Relaxed surfaces of HfZn (Cmcm)

Miller indices refer to the conventional cell with roughly a = 3.2 Å, b = 10.8 Å, c = 4.2 Å. A slab's termination, or an adsorbate's site, needn't be the most stable one. Unless it was free, the lattice is the bulk crystal's, which may come from another functional.

A (111) slab (8 Hf and 8 Zn atoms), relaxed in r2SCAN:
16
Lattice="5.2637 0 0 1.031 5.5079 0 0 0 23.4042" pbc="T T F"
Zn 5.278 1.127 7.625
Hf 2.738 2.141 7.871
Hf 5.422 3.939 8.286
Zn 2.782 4.941 8.35
Zn 3.474 0.57 9.968
Hf 0.88 1.601 10.23
Hf 3.498 3.359 10.617
Zn 0.844 4.379 10.896
Zn 2.358 5.438 12.508
Hf 3.936 0.951 12.787
Hf 1.291 2.708 13.175
Zn 3.96 3.739 13.436
Hf 2.012 0.37 15.118
Zn 5.684 4.876 15.054
Hf 4.697 2.168 15.533
Zn 2.156 3.182 15.779

A (111) slab with F added as an adsorbate (1 F, 16 Hf and 16 Zn atoms), relaxed in r2SCAN with the first 16 atoms held:
33
Lattice="-4.2327 5.5079 0 -6.2947 -5.5079 0 0 0 23.4042" pbc="T T F"
Zn -6.28 -4.381 6.375
Zn -5.249 1.127 6.375
Hf -7.79 2.141 6.621
Hf -2.526 2.141 6.621
Hf -6.137 -1.569 7.036
Hf -5.106 3.939 7.036
Zn -8.777 -0.567 7.1
Zn -3.513 -0.567 7.1
Zn -7.054 0.57 8.718
Zn -1.79 0.57 8.718
Hf -5.415 -3.906 8.98
Hf -4.384 1.601 8.98
Hf -8.06 -2.149 9.367
Hf -2.796 -2.149 9.367
Zn -5.451 -1.128 9.646
Zn -4.42 4.379 9.646
Zn -3.934 -0.066 11.238
Zn -9.205 -0.055 11.318
Hf -6.584 0.96 11.516
Hf -1.322 1 11.521
Hf -5.008 -2.796 11.937
Hf -3.979 2.721 11.893
Zn -2.338 -1.756 12.132
Zn -7.61 -1.748 12.232
Zn -4.866 4.847 13.649
Zn -5.898 -0.62 13.829
Hf -3.249 0.438 13.818
Hf -8.533 0.422 14.023
Hf -5.806 2.15 14.251
Hf -6.848 -3.326 14.371
Zn -4.005 -2.167 14.408
Zn -3.103 3.201 14.499
F -5.551 -4.339 15.624

A (111) slab with F added as an adsorbate (1 F, 16 Hf and 16 Zn atoms), relaxed in r2SCAN with the first 16 atoms held:
33
Lattice="-4.2327 5.5079 0 -6.2947 -5.5079 0 0 0 23.4042" pbc="T T F"
Zn -6.28 -4.381 6.375
Zn -5.249 1.127 6.375
Hf -7.79 2.141 6.621
Hf -2.526 2.141 6.621
Hf -6.137 -1.569 7.036
Hf -5.106 3.939 7.036
Zn -8.777 -0.567 7.1
Zn -3.513 -0.567 7.1
Zn -7.054 0.57 8.718
Zn -1.79 0.57 8.718
Hf -5.415 -3.906 8.98
Hf -4.384 1.601 8.98
Hf -8.06 -2.149 9.367
Hf -2.796 -2.149 9.367
Zn -5.451 -1.128 9.646
Zn -4.42 4.379 9.646
Zn -9.224 -0.075 11.263
Zn -3.951 -0.069 11.302
Hf -6.615 0.991 11.493
Hf -1.329 0.983 11.522
Hf -5.014 -2.788 11.886
Hf -3.957 2.701 11.941
Zn -2.324 -1.775 12.233
Zn -7.58 -1.73 12.161
Zn -5.837 -0.561 13.714
Hf -8.508 0.409 13.84
Zn -4.807 4.894 13.764
Hf -3.19 0.388 13.892
Hf -6.812 -3.314 14.264
Zn -4.12 -2.274 14.453
Zn -3.025 3.251 14.473
Hf -5.81 2.196 14.571
F -5.399 2.01 16.419

A (130) slab (8 Hf and 8 Zn atoms), relaxed in r2SCAN:
16
Lattice="4.1052 0 0 0 7.2875 0 0 0 23.2546" pbc="T T F"
Zn 1.026 2.554 7.581
Hf 1.026 5.654 8.129
Hf 3.079 0.832 8.19
Zn 3.079 3.721 8.414
Zn 1.026 0.551 10.008
Hf 3.079 5.922 10.332
Hf 1.026 3.529 10.366
Zn 3.079 1.638 10.952
Zn 1.026 5.65 12.302
Hf 1.026 1.365 12.923
Hf 3.079 3.759 12.889
Zn 3.079 6.736 13.247
Zn 1.026 3.566 14.84
Hf 3.079 1.634 15.126
Hf 1.026 6.456 15.064
Zn 3.079 4.734 15.674

A (130) slab with F added as an adsorbate (1 F, 16 Hf and 16 Zn atoms), relaxed in r2SCAN with the first 16 atoms held:
33
Lattice="-8.2104 0 0 -4.1052 -7.2875 0 0 0 23.2546" pbc="T T F"
Zn -7.184 -4.734 6.331
Zn -3.079 -4.734 6.331
Hf -9.237 -6.456 6.94
Hf -5.131 -6.456 6.94
Hf -7.184 -1.634 6.879
Hf -3.079 -1.634 6.879
Zn -9.237 -3.566 7.164
Zn -5.131 -3.566 7.164
Zn -11.289 -6.736 8.758
Zn -7.184 -6.736 8.758
Hf -7.184 -3.759 9.116
Hf -3.079 -3.759 9.116
Hf -5.131 -1.365 9.082
Hf -1.026 -1.365 9.082
Zn -9.237 -5.65 9.702
Zn -5.131 -5.65 9.702
Zn -7.174 -1.637 11.089
Zn -3.09 -1.609 11.089
Hf -5.116 -3.552 11.579
Hf -9.241 -3.515 11.58
Hf -11.248 -5.941 11.672
Hf -7.222 -5.936 11.663
Zn -1.051 -0.556 12.009
Zn -5.121 -0.581 12.119
Zn -7.191 -3.68 13.489
Zn -3.059 -3.703 13.535
Hf -5.096 -5.597 13.816
Hf -7.264 -0.816 13.827
Hf -9.185 -5.619 13.974
Hf -3.076 -0.713 14.01
Zn -5.131 -2.561 14.239
Zn -9.263 -2.577 14.374
F -8.053 -6.731 15.415

A (130) slab with F added as an adsorbate (1 F, 16 Hf and 16 Zn atoms), relaxed in r2SCAN with the first 16 atoms held:
33
Lattice="-8.2104 0 0 -4.1052 -7.2875 0 0 0 23.2546" pbc="T T F"
Zn -7.184 -4.734 6.331
Zn -3.079 -4.734 6.331
Hf -9.237 -6.456 6.94
Hf -5.131 -6.456 6.94
Hf -7.184 -1.634 6.879
Hf -3.079 -1.634 6.879
Zn -9.237 -3.566 7.164
Zn -5.131 -3.566 7.164
Zn -11.289 -6.736 8.758
Zn -7.184 -6.736 8.758
Hf -7.184 -3.759 9.116
Hf -3.079 -3.759 9.116
Hf -5.131 -1.365 9.082
Hf -1.026 -1.365 9.082
Zn -9.237 -5.65 9.702
Zn -5.131 -5.65 9.702
Zn -7.176 -1.626 11.076
Zn -3.087 -1.626 11.076
Hf -9.237 -3.54 11.612
Hf -5.131 -3.511 11.573
Hf -11.314 -5.941 11.685
Hf -7.16 -5.941 11.685
Zn -1.026 -0.526 11.907
Zn -5.131 -0.606 12.116
Zn -7.143 -3.698 13.538
Zn -3.12 -3.698 13.538
Hf -9.237 -5.725 13.844
Hf -5.131 -5.49 13.91
Hf -7.368 -0.779 13.903
Hf -2.895 -0.779 13.903
Zn -9.237 -2.848 14.319
Zn -5.131 -2.395 14.283
F -5.131 -7.25 15.091

A (130) slab with F added as an adsorbate (1 F, 16 Hf and 16 Zn atoms), relaxed in r2SCAN with the first 16 atoms held:
33
Lattice="-8.2104 0 0 -4.1052 -7.2875 0 0 0 23.2546" pbc="T T F"
Zn -7.184 -4.734 6.331
Zn -3.079 -4.734 6.331
Hf -9.237 -6.456 6.94
Hf -5.131 -6.456 6.94
Hf -7.184 -1.634 6.879
Hf -3.079 -1.634 6.879
Zn -9.237 -3.566 7.164
Zn -5.131 -3.566 7.164
Zn -11.289 -6.736 8.758
Zn -7.184 -6.736 8.758
Hf -7.184 -3.759 9.116
Hf -3.079 -3.759 9.116
Hf -5.131 -1.365 9.082
Hf -1.026 -1.365 9.082
Zn -9.237 -5.65 9.702
Zn -5.131 -5.65 9.702
Zn -7.174 -1.62 11.048
Zn -3.089 -1.619 11.047
Hf -9.237 -3.472 11.618
Hf -5.131 -3.538 11.624
Hf -11.253 -5.897 11.691
Hf -7.22 -5.897 11.691
Zn -1.026 -0.484 11.919
Zn -5.131 -0.545 12.032
Zn -7.193 -3.691 13.538
Zn -3.07 -3.691 13.54
Hf -5.131 -5.636 13.848
Hf -7.245 -0.853 13.777
Hf -3.017 -0.854 13.777
Hf -9.237 -5.671 14.1
Zn -5.132 -2.518 14.366
Zn -9.237 -2.568 14.503
F -9.233 -5.537 16.004
